Relaxed structures from a DFT study of gaseous Ta(NEtMe)3; name: tris(ethylmethylamido)tantalum

They can include metastable forms and fragments. An ion may have rearranged or come apart. Learned potentials proposed many of the starting structures.

The neutral form of Ta(NEtMe)3 (9 C, 24 H, 3 N and 1 Ta atoms, singlet), relaxed in ωB97X-D3(BJ):
37
pbc="F F F"
Ta 0 0.194 -0.168
C 2.146 -1.805 -1.867
C 2.757 -0.45 -1.542
N 1.832 0.424 -0.847
C 2.392 1.735 -0.556
H 1.769 -2.293 -0.953
H 1.306 -1.704 -2.57
H 2.894 -2.466 -2.33
H 3.66 -0.59 -0.917
H 3.098 0.039 -2.476
H 2.707 2.251 -1.481
H 3.265 1.667 0.122
H 1.64 2.386 -0.079
C 0.089 3.574 2.147
C 0.18 2.052 2.254
N -0.65 1.335 1.296
C -2.081 1.436 1.533
H 0.77 4.053 2.867
H -0.929 3.937 2.359
H 0.359 3.913 1.134
H 1.226 1.732 2.112
H -0.089 1.732 3.279
H -2.446 2.473 1.44
H -2.635 0.842 0.789
H -2.35 1.063 2.541
C -1.719 -3.364 0.328
C -2.051 -1.881 0.168
N -1.233 -1.192 -0.825
C -1.448 -1.605 -2.197
H -1.897 -3.924 -0.603
H -2.343 -3.817 1.115
H -0.661 -3.485 0.606
H -3.124 -1.757 -0.087
H -1.902 -1.386 1.144
H -2.517 -1.527 -2.468
H -1.122 -2.645 -2.385
H -0.892 -0.945 -2.881

The cation of Ta(NEtMe)3 (9 C, 24 H, 3 N and 1 Ta atoms, charge +1, doublet), relaxed in ωB97X-D3(BJ):
37
pbc="F F F"
Ta -0.295 -0.358 0.049
C 3.358 -1.876 -1.007
C 2.798 -0.905 0.027
N 1.409 -1.189 0.405
C 1.236 -2.361 1.271
H 4.393 -1.6 -1.258
H 2.764 -1.857 -1.935
H 3.374 -2.91 -0.635
H 2.846 0.126 -0.354
H 3.41 -0.921 0.945
H 1.627 -3.269 0.79
H 1.737 -2.218 2.243
H 0.164 -2.55 1.46
C -3.48 1.237 1.477
C -2.941 -0.02 0.805
N -1.68 -0.524 1.377
C -1.77 -1.026 2.741
H -4.365 1.606 0.937
H -3.788 1.039 2.514
H -2.721 2.035 1.493
H -2.771 0.176 -0.276
H -3.686 -0.833 0.824
H -0.791 -1.39 3.08
H -2.083 -0.228 3.431
H -2.498 -1.852 2.804
C 1.74 2.086 -2.094
C 0.735 0.942 -2.169
N -0.405 1.07 -1.244
C -1.3 2.184 -1.523
H 1.303 3.03 -2.449
H 2.092 2.239 -1.062
H 2.611 1.868 -2.731
H 1.247 -0.019 -1.955
H 0.343 0.824 -3.194
H -0.777 3.146 -1.409
H -2.147 2.182 -0.826
H -1.689 2.116 -2.552

The anion of Ta(NEtMe)3 (9 C, 24 H, 3 N and 1 Ta atoms, charge -1, doublet), relaxed in ωB97X-D3(BJ):
37
pbc="F F F"
Ta 0.313 -0.711 -0.32
C 3.035 1.849 0.174
C 2.824 0.413 -0.318
N 1.777 0.248 -1.309
C 2.03 0.832 -2.592
H 3.366 2.516 -0.639
H 2.092 2.243 0.58
H 3.801 1.884 0.969
H 3.785 -0.013 -0.676
H 2.557 -0.232 0.555
H 2.972 0.45 -3.047
H 2.109 1.94 -2.567
H 1.202 0.58 -3.273
C -0.766 2.961 0.786
C -1.285 1.534 1.012
N -0.254 0.537 1.207
C 0.335 0.564 2.523
H -1.599 3.677 0.663
H -0.144 2.988 -0.123
H -0.148 3.309 1.632
H -1.988 1.537 1.877
H -1.877 1.239 0.127
H -0.422 0.419 3.328
H 1.065 -0.259 2.614
H 0.868 1.512 2.758
C -2.207 -3.76 0.475
C -2.106 -2.234 0.38
N -1.368 -1.735 -0.768
C -2.002 -1.998 -2.033
H -2.756 -4.191 -0.38
H -2.736 -4.061 1.397
H -1.196 -4.197 0.488
H -3.133 -1.799 0.39
H -1.608 -1.862 1.293
H -3.047 -1.613 -2.058
H -2.047 -3.078 -2.289
H -1.443 -1.492 -2.836
